Relaxed structures from a DFT study of an N dangling bond (backed by two Ga and one Al) near the interface of Si3N4 on the polar faces of Al0.25Ga0.75N

They can include metastable forms and reference structures, such as a clean host or a free molecule. Learned potentials proposed many of the starting structures, and made any amorphous part.

A reaction's end (Al20Ga55H22N146Si50, net moment 1 μB), relaxed in r2SCAN:
293
Lattice="11.4786 0 0 -0.4415 11.4701 0 -0.3003 -0.2072 23.7841" pbc="T T T"
N 10.217 1.204 0.456
N 0.045 6.628 0.532
N 7.546 10.431 0.577
N 9.162 4.422 0.683
N 6.978 2.003 0.79
N 3.813 2.712 0.845
N 0.741 3.527 0.835
N 6.075 5.023 0.771
N 2.119 8.896 0.836
N 10.579 9.674 0.785
N 4.277 11.083 0.797
N 1.642 0.415 0.943
N 3.098 5.805 0.938
N 8.315 7.363 0.891
N 5.216 8.054 0.91
Ga 8.733 2.497 1.218
Al 9.245 10.964 1.239
Ga 6.591 0.24 1.274
Al 0.412 1.677 1.344
Ga 10.154 7.853 1.318
Ga 5.668 3.178 1.412
Ga 10.944 4.872 1.398
Al 4.757 6.275 1.447
Ga 1.792 7.049 1.371
Ga 7.001 8.708 1.376
Al 0.846 10.19 1.411
Ga 3.359 0.896 1.461
Ga 2.57 4.102 1.457
Ga 7.816 5.569 1.454
Ga 3.887 9.335 1.508
N 8.793 2.519 3.229
N 9.218 10.933 3.162
N 6.547 0.183 3.266
N 0.36 1.755 3.26
N 10.96 4.849 3.307
N 10.104 7.845 3.268
N 6.955 8.637 3.325
N 0.86 10.077 3.317
N 3.491 0.958 3.396
N 5.655 3.319 3.36
N 2.571 4.061 3.403
N 7.817 5.55 3.366
N 4.823 6.329 3.364
N 1.733 7.114 3.365
N 3.89 9.322 3.422
Ga 1.683 0.446 3.919
Ga 10.093 1.237 3.908
Ga 6.998 1.992 3.878
Ga 9.197 4.287 3.942
Al 3.041 5.833 3.922
Ga 8.318 7.363 3.929
Ga 10.54 9.654 3.903
Ga 7.455 10.43 3.919
Ga 3.896 2.758 3.991
Ga 0.8 3.519 3.961
Al 6.081 5.055 3.971
Ga -0.036 6.611 3.984
Al 5.232 8.088 3.967
Al 2.134 8.857 3.995
Ga 4.367 11.147 3.997
N 2.998 5.847 5.846
N 1.693 0.46 5.888
N 10.096 1.224 5.866
N 6.987 1.949 5.864
N 3.893 2.753 5.929
N 0.773 3.546 5.915
N 9.25 4.301 5.89
N 6.105 5.042 5.852
N -0.034 6.561 5.933
N 8.329 7.369 5.873
N 5.205 8.133 5.856
N 2.164 8.853 5.893
N 10.532 9.655 5.856
N 7.423 10.454 5.879
N 4.38 11.132 5.956
Al 6.553 0.211 6.511
Ga 3.459 0.96 6.55
Ga 0.381 1.738 6.547
Ga 8.757 2.495 6.49
Ga 5.674 3.254 6.518
Ga 2.569 4.054 6.521
Al 10.98 4.803 6.515
Ga 7.873 5.565 6.479
Ga 4.778 6.327 6.503
Al 1.72 7.097 6.488
Ga 10.106 7.877 6.512
Ga 6.979 8.648 6.487
Al 3.902 9.367 6.499
Ga 0.828 10.145 6.54
Ga 9.207 10.917 6.522
N 6.541 0.215 8.417
N 8.757 2.502 8.436
N 10.991 4.793 8.411
N 7.828 5.558 8.418
N 1.726 7.096 8.377
N 6.947 8.628 8.432
N 3.926 9.33 8.394
N 3.425 0.998 8.515
N 0.416 1.701 8.519
N 5.635 3.283 8.479
N 2.612 4.008 8.48
N 4.829 6.319 8.465
N 10.103 7.912 8.456
N 0.845 10.19 8.512
N 9.211 10.915 8.476
Ga 9.197 4.312 9.018
Al 6.108 5.034 9.04
Ga -0.041 6.606 9.021
Ga 8.315 7.362 9.008
Al 5.224 8.093 9.022
Ga 10.085 1.236 9.099
Ga 6.982 1.996 9.083
Al 3.901 2.755 9.094
Ga 0.841 3.518 9.127
Ga 3.023 5.817 9.086
Ga 2.158 8.859 9.103
Ga 7.428 10.409 9.076
Ga 4.314 11.133 9.057
Al 1.718 0.453 9.158
Ga 10.557 9.693 9.18
N 9.192 4.314 10.944
N 6.128 5.003 10.938
N -0.019 6.646 10.945
N 8.343 7.383 10.918
N 5.213 8.089 10.911
N 10.067 1.296 11.045
N 3.904 2.764 10.995
N 2.967 5.844 11.035
N 7.431 10.412 11.039
N 4.267 11.049 10.999
N 1.686 0.454 11.083
N 7.04 1.979 11.056
N 0.818 3.497 11.127
N 2.182 8.807 11.074
N 10.557 9.755 11.202
Ga 10.966 4.869 11.521
Ga 6.466 0.167 11.595
Al 0.352 1.707 11.646
Al 8.786 2.58 11.575
Ga 5.67 3.228 11.626
Ga 7.86 5.623 11.581
Ga 4.786 6.276 11.559
Ga 10.096 7.902 11.604
Ga 6.984 8.597 11.564
Al 3.931 9.268 11.605
Ga 3.474 0.967 11.704
Al 1.67 7.072 11.673
Ga 2.607 4.058 11.779
Ga 9.13 11.026 11.752
Ga 0.944 10.118 11.862
H 0.224 1.509 13.224
H 3.704 1.114 13.28
N 6.1 0.008 13.429
N 8.939 2.947 13.383
N 10.791 5.203 13.45
N 8.074 5.777 13.499
N 5.012 6.117 13.459
N 1.393 7.151 13.547
N 9.989 7.822 13.501
N 6.98 8.292 13.455
N 4.059 8.696 13.559
N 5.581 3.141 13.724
N 2.959 4.276 13.655
N 9.022 -0.005 13.804
N 1.571 9.83 13.812
H 6.556 3.392 13.935
H -0.017 4.537 13.867
Si 9.146 4.568 13.933
Si 8.392 7.424 14.018
H 4.258 9.632 13.953
Si -0.215 6.844 14.117
Si 5.493 7.627 14.056
Si 4.563 4.658 14.211
H 0.445 2.653 14.293
Si 2.383 8.344 14.318
H 9.325 10.973 14.354
Si 5.616 1.343 14.461
Si 6.96 11.177 14.499
Si 8.841 1.72 14.563
N 0.555 3.392 15.002
Si 2.179 3.896 15.117
Si 0.892 10.603 15.106
N 7.268 1.385 15.155
N 1.526 0.806 15.369
N 10.666 10.651 15.533
N 9.203 4.323 15.601
N 3.378 2.735 15.705
N 8.461 7.866 15.731
N 4.669 0.464 15.783
N 10.098 1.84 15.765
N 5.694 7.666 15.771
N 6.596 10.184 15.816
N 4.716 4.834 15.944
N -0.385 6.793 15.873
Si 10.618 3.46 16.025
N 2.806 8.046 16.009
Si -0.099 0.811 16.135
Si 3.026 1.173 16.137
H 9.044 5.118 16.205
N 1.954 5.249 16.247
Si 7.038 8.6 16.34
N 1.279 10.023 16.747
Si 4.55 3.34 16.837
Si 9.807 7.592 16.758
Si 4.369 7.93 16.758
Si 5.278 10.864 16.81
H 6.446 2.068 16.954
Si 0.503 5.75 17.003
Si 3.448 5.388 17.053
Si -0.371 10.204 17.154
N 4.238 9.576 17.395
N 11.07 4.21 17.471
Si 2.504 9.169 17.453
N 5.706 2.367 17.596
H 6.798 6.064 17.723
N 2.585 1.346 17.779
N 10.302 8.921 17.805
N -0.147 0.322 17.862
N 9.395 6.44 17.953
N 4.053 6.695 17.956
N 6.842 0.105 18.093
N 3.502 3.998 18.053
N 7.079 8.771 18.061
H 2.011 0.619 18.179
H 8.762 2.135 18.441
N 0.608 6.742 18.442
Si 7.926 6.002 18.664
Si 2.692 2.718 18.787
Si 10.05 3.89 18.908
Si 7.351 10.354 18.858
Si 5.885 1.276 19.036
N 9.627 2.209 18.974
N 8.349 4.438 19.209
Si 10.574 6.51 19.226
N 2.089 8.852 19.186
Si 10.355 0.693 19.28
N 8.98 10.685 19.371
Si 10.1 9.319 19.505
Si 6.492 8.132 19.626
Si 4.271 6.266 19.678
N 1.345 3.034 19.837
Si 1.61 7.27 19.79
N 4.992 -0.096 19.86
N 3.878 2.243 19.922
N 10.93 4.973 19.937
N 5.417 4.87 20.018
N 2.561 5.856 20.13
N 7.495 6.853 20.136
N 4.88 7.895 20.15
N 9.905 7.78 20.172
N 6.434 2.458 20.264
Si 7.097 4.055 20.301
N 6.663 9.706 20.308
N 2.127 0.319 20.35
Si 1.702 10.06 20.438
Si 1.139 4.657 20.466
N -0.043 9.894 20.477
Si 4.904 3.33 20.62
Si 3.762 0.705 20.659
Si 4.835 9.732 20.718
Si 1.117 1.599 20.905
N 10.974 0.975 20.992
H -0.399 10.717 20.982
Si 8.711 7.357 21.294
N 0.704 7.371 21.411
H 0.173 8.242 21.373
H 7.69 0.875 21.452
N 3.095 9.857 21.542
N 7.315 4.361 22.048
N 8.335 0.377 22.071
N 8.217 8.849 22.094
N 0.775 4.835 22.18
N 9.536 6.059 22.225
N 4.001 0.912 22.344
N 4.485 3.565 22.267
N 5.436 10.145 22.341
Si 9.779 1.299 22.395
N 1.637 2.291 22.403
N 10.088 3.072 22.382
H 5.164 5.965 22.369
H 6.029 7.203 22.408
Si -0.15 6.249 22.5
H 6.445 7.799 22.543
Si 7.178 10.24 22.494
Si 8.931 4.42 22.701
Si 5.704 4.684 22.812
Si 3.942 10.801 22.837
Si 3.379 2.38 22.913
Si 0.355 3.362 22.896
H 10.312 9.458 23.545
H 1.901 8.671 23.598
H 7.993 7.142 23.66
H 4.868 7.897 23.676

A reaction's end (Al20Ga55H22N146Si50, net moment 1 μB), relaxed in r2SCAN:
293
Lattice="11.4786 0 0 -0.4415 11.4701 0 -0.3003 -0.2072 23.7841" pbc="T T T"
N 10.227 1.198 0.475
N 0.048 6.634 0.533
N 7.547 10.425 0.603
N 9.174 4.416 0.686
N 6.988 2.003 0.796
N 3.826 2.728 0.844
N 0.751 3.533 0.843
N 6.089 5.032 0.765
N 10.582 9.677 0.82
N 4.279 11.092 0.797
N 3.106 5.815 0.938
N 8.32 7.362 0.896
N 5.243 8.054 0.874
N 2.127 8.904 0.855
N 1.652 0.436 1.028
Ga 8.74 2.499 1.227
Ga 6.594 0.246 1.284
Ga 10.156 7.853 1.328
Al 9.247 10.965 1.262
Al 0.41 1.696 1.376
Ga 5.683 3.193 1.403
Ga 10.952 4.877 1.403
Al 4.771 6.282 1.439
Ga 1.797 7.054 1.376
Ga 7.011 8.702 1.392
Ga 3.382 0.917 1.478
Ga 2.58 4.112 1.462
Ga 7.829 5.57 1.455
Ga 3.908 9.334 1.497
Al 0.853 10.192 1.453
N 8.798 2.522 3.238
N 9.222 10.937 3.181
N 6.553 0.186 3.273
N 0.358 1.767 3.285
N 10.966 4.854 3.312
N 10.108 7.847 3.278
N 6.959 8.639 3.336
N 0.865 10.079 3.345
N 3.505 0.966 3.411
N 5.663 3.326 3.357
N 2.578 4.066 3.408
N 7.826 5.553 3.368
N 4.832 6.335 3.36
N 1.739 7.117 3.37
N 3.901 9.323 3.416
Ga 1.691 0.456 3.923
Ga 10.094 1.242 3.926
Ga 7.002 1.998 3.882
Ga 9.204 4.29 3.948
Al 3.049 5.838 3.925
Ga 8.324 7.363 3.937
Ga 10.543 9.655 3.918
Ga 7.459 10.433 3.93
Ga 3.908 2.767 3.998
Ga 0.807 3.529 3.973
Al 6.089 5.06 3.97
Ga -0.03 6.615 3.991
Al 5.239 8.09 3.974
Al 2.146 8.858 4.002
Ga 4.375 11.147 4.004
N 3.005 5.851 5.848
N 1.699 0.464 5.894
N 10.099 1.226 5.88
N 6.991 1.951 5.869
N 3.899 2.758 5.936
N 0.78 3.551 5.924
N 9.256 4.303 5.896
N 6.111 5.046 5.853
N -0.028 6.564 5.94
N 8.335 7.37 5.88
N 5.21 8.135 5.861
N 2.173 8.854 5.899
N 10.537 9.657 5.868
N 7.428 10.456 5.888
N 4.385 11.133 5.962
Al 6.557 0.214 6.517
Ga 8.76 2.498 6.497
Ga 5.68 3.257 6.523
Ga 2.575 4.058 6.528
Al 10.985 4.806 6.522
Ga 7.877 5.567 6.484
Ga 4.783 6.329 6.508
Al 1.726 7.099 6.493
Ga 10.111 7.878 6.52
Ga 6.984 8.65 6.494
Al 3.908 9.369 6.507
Ga 0.835 10.148 6.543
Ga 9.211 10.918 6.532
Ga 3.465 0.964 6.554
Ga 0.387 1.741 6.554
N 6.545 0.216 8.422
N 8.76 2.503 8.442
N 10.995 4.794 8.417
N 7.831 5.559 8.422
N 1.73 7.097 8.382
N 6.95 8.629 8.438
N 3.931 9.331 8.4
N 3.43 1 8.519
N 0.421 1.702 8.525
N 5.639 3.284 8.484
N 2.617 4.009 8.486
N 4.833 6.32 8.469
N 10.108 7.913 8.463
N 0.85 10.191 8.517
N 9.215 10.915 8.485
Ga 9.201 4.313 9.023
Al 6.112 5.035 9.044
Ga -0.037 6.607 9.026
Ga 8.319 7.362 9.012
Al 5.228 8.093 9.026
Ga 10.09 1.237 9.104
Ga 6.986 1.997 9.088
Al 3.905 2.757 9.099
Ga 0.846 3.519 9.132
Ga 3.028 5.818 9.092
Ga 2.161 8.86 9.107
Ga 7.432 10.41 9.082
Ga 4.318 11.134 9.062
Al 1.723 0.454 9.163
Ga 10.562 9.694 9.186
N 9.195 4.313 10.947
N 6.131 5.002 10.941
N -0.016 6.645 10.949
N 8.346 7.382 10.921
N 5.215 8.088 10.914
N 3.907 2.764 11
N 2.97 5.843 11.04
N 7.433 10.411 11.044
N 4.27 11.049 11.004
N 1.69 0.453 11.088
N 10.071 1.296 11.05
N 7.042 1.978 11.061
N 0.822 3.496 11.132
N 2.185 8.807 11.077
N 10.561 9.754 11.207
Ga 10.969 4.867 11.524
Ga 6.469 0.166 11.598
Al 8.788 2.578 11.577
Ga 5.673 3.228 11.63
Ga 7.863 5.621 11.582
Ga 4.789 6.274 11.562
Ga 10.099 7.902 11.607
Ga 6.986 8.597 11.566
Al 3.933 9.268 11.608
Ga 3.478 0.967 11.709
Al 0.356 1.706 11.651
Al 1.672 7.072 11.677
Ga 2.609 4.058 11.786
Ga 9.133 11.025 11.757
Ga 0.948 10.117 11.866
H 0.233 1.509 13.229
H 3.708 1.114 13.286
N 6.101 0.006 13.432
N 8.94 2.943 13.385
N 10.793 5.2 13.451
N 8.074 5.772 13.499
N 5.013 6.113 13.461
N 9.989 7.818 13.502
N 6.98 8.288 13.454
N 1.394 7.15 13.55
N 4.06 8.693 13.56
N 5.582 3.139 13.729
N 2.959 4.277 13.662
N 9.024 -0.007 13.806
N 1.576 9.829 13.815
H 6.556 3.39 13.941
H -0.015 4.534 13.869
Si 9.146 4.565 13.933
Si 8.39 7.418 14.015
H 4.259 9.629 13.954
Si -0.215 6.839 14.118
Si 5.492 7.623 14.056
Si 4.563 4.656 14.216
H 0.45 2.653 14.298
Si 2.385 8.341 14.319
H 9.328 10.972 14.356
Si 5.617 1.34 14.463
Si 6.963 11.174 14.501
Si 8.842 1.718 14.565
N 0.557 3.392 15.006
Si 2.18 3.898 15.125
Si 0.896 10.602 15.108
N 7.269 1.381 15.159
N 1.53 0.804 15.377
N 10.67 10.649 15.527
N 9.203 4.319 15.602
N 3.378 2.737 15.711
N 8.454 7.853 15.726
N 4.669 0.464 15.785
N 10.1 1.838 15.765
N 5.692 7.661 15.769
N 6.598 10.179 15.816
N 4.716 4.834 15.95
N -0.387 6.785 15.872
Si 10.619 3.458 16.027
N 2.809 8.041 16.01
Si -0.098 0.807 16.135
Si 3.028 1.175 16.145
H 9.043 5.115 16.205
N 1.952 5.25 16.259
Si 7.036 8.592 16.338
Si 9.8 7.579 16.749
N 1.277 10.015 16.748
Si 4.55 3.34 16.844
Si 4.372 7.926 16.76
Si 5.278 10.861 16.808
H 6.44 2.062 16.952
Si 0.497 5.75 17.011
Si 3.45 5.389 17.061
Si -0.374 10.197 17.15
Si 2.508 9.164 17.448
N 4.241 9.574 17.392
N 11.069 4.208 17.473
N 5.705 2.362 17.599
H 6.802 6.034 17.678
N 2.591 1.35 17.79
N 10.282 8.912 17.782
N -0.15 0.316 17.856
N 9.391 6.438 17.954
N 4.058 6.695 17.962
N 6.845 0.099 18.089
N 3.504 4 18.06
N 7.072 8.757 18.061
H 2.017 0.622 18.187
H 8.774 2.127 18.433
N 0.592 6.748 18.45
Si 7.915 5.979 18.636
Si 2.687 2.725 18.797
Si 10.052 3.884 18.908
Si 7.342 10.34 18.853
Si 5.9 1.271 19.035
N 9.632 2.2 18.978
N 8.347 4.42 19.189
Si 10.557 6.516 19.239
N 2.114 8.841 19.178
Si 10.359 0.682 19.276
N 8.968 10.679 19.366
Si 10.076 9.303 19.471
Si 6.484 8.116 19.632
Si 4.27 6.266 19.687
N 1.324 3.037 19.832
Si 1.607 7.271 19.785
N 4.998 -0.079 19.862
N 10.919 4.976 19.94
N 3.847 2.271 19.963
N 5.423 4.878 20.025
N 2.553 5.855 20.13
N 7.475 6.815 20.109
N 9.864 7.788 20.189
N 4.878 7.886 20.174
N 2.131 0.325 20.35
N 6.423 2.46 20.258
Si 7.107 4.044 20.296
N 6.649 9.696 20.302
N -0.039 9.901 20.357
Si 1.709 10.065 20.407
Si 1.128 4.659 20.467
Si 4.905 3.346 20.628
Si 3.765 0.718 20.665
Si 4.832 9.729 20.723
Si 1.118 1.602 20.902
H -0.403 10.708 20.883
N 10.98 0.96 20.992
H 7.832 0.69 21.33
Si 8.662 7.306 21.296
H 0.14 8.235 21.346
N 0.689 7.377 21.402
N 3.102 9.877 21.524
N 7.346 4.33 22.038
N 8.381 0.291 22.092
N 0.772 4.836 22.184
N 9.537 6.039 22.223
N 8.011 8.677 22.156
N 4.017 0.936 22.349
N 4.499 3.636 22.275
Si 9.795 1.268 22.412
N 1.648 2.293 22.404
N 10.104 3.048 22.391
H 5.454 6.133 22.389
N 5.426 10.133 22.352
Si -0.156 6.25 22.5
Si 7.156 10.179 22.541
H 0.538 10.195 22.555
Si 8.948 4.397 22.701
Si 5.756 4.747 22.797
Si 3.945 10.818 22.835
Si 3.401 2.415 22.91
Si 0.362 3.358 22.901
H 0.703 10.783 23.001
H 4.91 7.897 23.637
H 1.89 8.686 23.617
H 10.338 9.466 23.583
H 7.97 7.177 23.663

A reaction's end (Al20Ga55H22N146Si50, net moment 1 μB), relaxed in r2SCAN:
293
Lattice="11.4786 0 0 -0.4415 11.4701 0 -0.3003 -0.2072 23.7841" pbc="T T T"
H 7.33 10.342 0.037
N 0.027 6.622 0.537
N 9.158 4.392 0.683
N 10.079 1.214 0.823
N 6.939 1.989 0.815
N 3.798 2.712 0.817
N 0.732 3.496 0.825
N 6.07 5.025 0.761
N 2.091 8.902 0.844
N 4.28 11.077 0.769
N 3.079 5.799 0.947
N 8.283 7.367 0.913
N 5.216 8.043 0.905
N 10.517 9.696 0.866
N 1.6 0.422 0.978
N 7.445 10.42 1.037
Ga 8.793 2.498 1.333
Ga 10.123 7.86 1.328
Ga 3.319 0.893 1.439
Al 0.335 1.661 1.397
Ga 5.588 3.246 1.43
Ga 2.53 4.092 1.445
Ga 10.944 4.857 1.39
Ga 7.829 5.569 1.439
Al 4.737 6.274 1.446
Ga 1.767 7.046 1.373
Al 0.8 10.193 1.428
Al 9.216 10.984 1.436
Ga 6.485 0.203 1.462
Ga 6.965 8.621 1.541
Ga 3.866 9.324 1.493
N 0.345 1.756 3.323
N 8.72 2.528 3.311
N 10.944 4.832 3.309
N 10.085 7.831 3.294
N 0.838 10.07 3.34
N 9.192 10.905 3.331
N 6.505 0.217 3.379
N 3.474 0.953 3.386
N 5.638 3.314 3.354
N 2.555 4.053 3.398
N 7.803 5.549 3.364
N 4.805 6.324 3.367
N 1.717 7.107 3.372
N 3.877 9.319 3.418
N 6.921 8.609 3.451
Ga 1.662 0.441 3.933
Al 3.022 5.823 3.921
Ga 10.07 1.24 3.952
Ga 6.963 2.015 3.987
Ga 3.867 2.749 3.997
Ga 0.787 3.514 3.982
Ga 9.178 4.296 3.97
Al 6.071 5.06 3.975
Ga -0.052 6.597 3.99
Ga 8.314 7.342 3.976
Al 5.194 8.073 4.014
Al 2.115 8.851 4.001
Ga 10.531 9.629 3.961
Ga 7.427 10.419 4.005
Ga 4.314 11.14 4.043
N 2.986 5.836 5.847
N 1.683 0.452 5.905
N 10.078 1.227 5.91
N 6.962 1.952 5.933
N 3.88 2.746 5.934
N 0.763 3.543 5.934
N 9.239 4.301 5.915
N 6.092 5.035 5.857
N -0.043 6.551 5.942
N 8.321 7.356 5.913
N 5.176 8.123 5.893
N 2.153 8.845 5.901
N 10.527 9.64 5.907
N 7.396 10.45 5.945
N 4.354 11.124 5.989
Ga 8.749 2.497 6.525
Ga 5.648 3.259 6.55
Ga 2.555 4.048 6.531
Al 10.972 4.799 6.532
Ga 7.859 5.556 6.503
Ga 4.759 6.314 6.519
Al 1.709 7.088 6.491
Ga 10.101 7.863 6.541
Ga 6.961 8.633 6.514
Al 3.88 9.358 6.528
Ga 9.197 10.911 6.548
Al 6.526 0.204 6.555
Ga 3.438 0.959 6.573
Ga 0.371 1.733 6.563
Ga 0.822 10.138 6.562
N 6.526 0.209 8.449
N 10.987 4.785 8.424
N 7.818 5.549 8.434
N 1.721 7.087 8.379
N 3.918 9.323 8.415
N 3.417 0.996 8.532
N 0.413 1.694 8.534
N 8.749 2.498 8.463
N 5.621 3.281 8.5
N 2.606 4 8.488
N 4.822 6.31 8.475
N 10.101 7.901 8.479
N 6.94 8.617 8.453
N 0.843 10.184 8.531
N 9.205 10.908 8.498
Ga 9.193 4.309 9.03
Ga -0.042 6.596 9.03
Ga 8.31 7.352 9.02
Al 5.218 8.084 9.031
Ga 10.082 1.229 9.111
Ga 6.973 1.993 9.097
Al 3.891 2.75 9.111
Ga 0.837 3.51 9.137
Al 6.101 5.028 9.055
Ga 3.017 5.808 9.091
Ga 2.151 8.847 9.113
Ga 7.423 10.401 9.087
Ga 4.3 11.126 9.076
Al 1.713 0.448 9.175
Ga 10.554 9.686 9.192
N 9.195 4.311 10.949
N 6.131 4.995 10.944
N -0.013 6.635 10.95
N 8.347 7.374 10.925
N 5.215 8.082 10.914
N 3.903 2.757 11.006
N 2.969 5.835 11.035
N 7.433 10.404 11.044
N 4.261 11.042 11.012
N 1.688 0.448 11.099
N 10.069 1.29 11.052
N 7.038 1.974 11.062
N 0.821 3.49 11.134
N 2.186 8.794 11.074
N 10.561 9.748 11.208
Ga 10.968 4.86 11.525
Ga 6.467 0.16 11.587
Al 8.786 2.576 11.569
Ga 5.671 3.223 11.629
Ga 7.862 5.615 11.586
Ga 4.787 6.27 11.552
Ga 10.103 7.894 11.601
Ga 6.988 8.591 11.562
Al 3.932 9.259 11.609
Ga 3.476 0.962 11.72
Al 0.351 1.702 11.654
Al 1.675 7.062 11.673
Ga 2.609 4.053 11.783
Ga 9.133 11.019 11.755
Ga 0.952 10.105 11.859
H 0.218 1.515 13.231
H 3.728 1.122 13.292
N 6.108 0.005 13.419
N 8.938 2.947 13.37
N 10.801 5.192 13.45
N 5.027 6.111 13.443
N 6.998 8.283 13.447
N 8.084 5.767 13.5
N 1.409 7.136 13.545
N 10.007 7.809 13.492
N 4.08 8.682 13.551
N 5.598 3.14 13.718
N 2.975 4.28 13.65
N 9.034 -0.012 13.784
N 1.621 9.814 13.781
H 6.573 3.39 13.922
H -0.004 4.528 13.864
Si 9.155 4.559 13.931
H 4.274 9.618 13.945
Si 8.41 7.412 14.004
Si 5.51 7.616 14.038
Si -0.199 6.832 14.111
Si 4.581 4.657 14.199
H 0.477 2.664 14.275
Si 2.407 8.324 14.306
H 9.344 10.966 14.328
Si 5.632 1.344 14.443
Si 8.856 1.716 14.54
Si 6.975 11.176 14.476
N 0.585 3.39 14.997
N 7.285 1.38 15.137
Si 2.204 3.904 15.116
Si 0.946 10.596 15.066
N 1.576 0.801 15.319
N 10.714 10.636 15.448
N 9.216 4.306 15.599
N 10.131 1.833 15.709
N 3.41 2.749 15.696
N 5.707 7.654 15.748
N 8.481 7.851 15.71
N 4.686 0.471 15.761
N 6.61 10.174 15.783
N 4.746 4.849 15.926
N -0.363 6.784 15.861
Si -0.061 0.801 16.045
Si 10.642 3.452 16.012
N 2.829 8.033 15.999
Si 3.054 1.185 16.116
H 9.064 5.104 16.202
N 1.982 5.253 16.248
Si 7.054 8.585 16.291
Si 9.826 7.578 16.74
Si 4.393 7.934 16.744
N 1.308 10.019 16.712
Si 4.588 3.358 16.819
Si 5.287 10.866 16.769
H 6.47 2.068 16.92
Si 3.482 5.404 17.04
Si 0.525 5.75 16.999
Si -0.351 10.195 17.083
N -0.383 4.22 17.447
Si 2.522 9.165 17.435
N 4.256 9.581 17.372
N 5.746 2.385 17.572
H 6.825 6.052 17.696
N -0.116 0.322 17.75
N 2.613 1.367 17.757
N 10.33 8.918 17.758
N 9.415 6.436 17.94
N 4.087 6.707 17.949
N 6.858 0.122 18.019
N 3.558 4.019 18.041
N 7.092 8.766 18.003
H 2.045 0.638 18.162
H 8.752 2.183 18.262
N 0.624 6.744 18.439
Si 7.943 6.005 18.651
Si 7.39 10.366 18.718
N 9.607 2.221 18.809
Si 2.733 2.746 18.759
Si 10.063 3.895 18.869
Si 5.924 1.285 19
Si 10.373 0.726 19.12
N 8.368 4.444 19.204
Si 10.584 6.512 19.226
N 2.124 8.851 19.175
N 9.005 10.693 19.268
Si 10.13 9.316 19.461
Si 6.524 8.134 19.571
Si 4.293 6.284 19.672
N 5.018 -0.078 19.814
N 1.388 3.071 19.786
Si 1.621 7.274 19.788
N 3.892 2.276 19.922
N 10.945 4.964 19.917
N 5.448 4.899 20.03
N 2.59 5.876 20.131
N 7.514 6.869 20.106
N 4.917 7.929 20.125
N 9.913 7.79 20.157
N 6.676 9.761 20.173
N 2.187 0.325 20.325
N 6.445 2.463 20.25
Si 7.131 4.05 20.296
N -0.015 9.913 20.424
Si 1.728 10.073 20.411
Si 1.151 4.661 20.462
Si 3.809 0.731 20.637
Si 4.924 3.361 20.611
N 11.03 1.031 20.72
Si 4.805 9.734 20.654
Si 1.155 1.619 20.804
H -0.366 10.77 20.872
Si 8.715 7.381 21.323
N 0.708 7.359 21.409
H 0.162 8.221 21.373
N 3.146 9.876 21.521
H 7.713 0.923 21.607
Si 7.286 10.097 21.78
N 8.428 0.272 21.955
N 7.342 4.307 22.049
N 0.775 4.802 22.179
N 9.55 6.013 22.206
N 8.216 8.741 22.196
N 4.1 0.946 22.324
Si 9.981 1.144 22.262
N 1.666 2.275 22.341
N 4.51 3.632 22.264
N 5.542 10.147 22.264
N 10.107 2.993 22.371
H 5.462 6.153 22.393
Si -0.16 6.22 22.493
Si 8.967 4.369 22.682
Si 5.753 4.761 22.783
Si 4.046 10.814 22.796
Si 3.392 2.402 22.874
Si 0.348 3.302 22.875
H 6.599 1.748 23.578
H 1.857 8.678 23.606
H 10.144 9.518 23.626
H 7.933 7.33 23.686
H 4.949 7.899 23.669
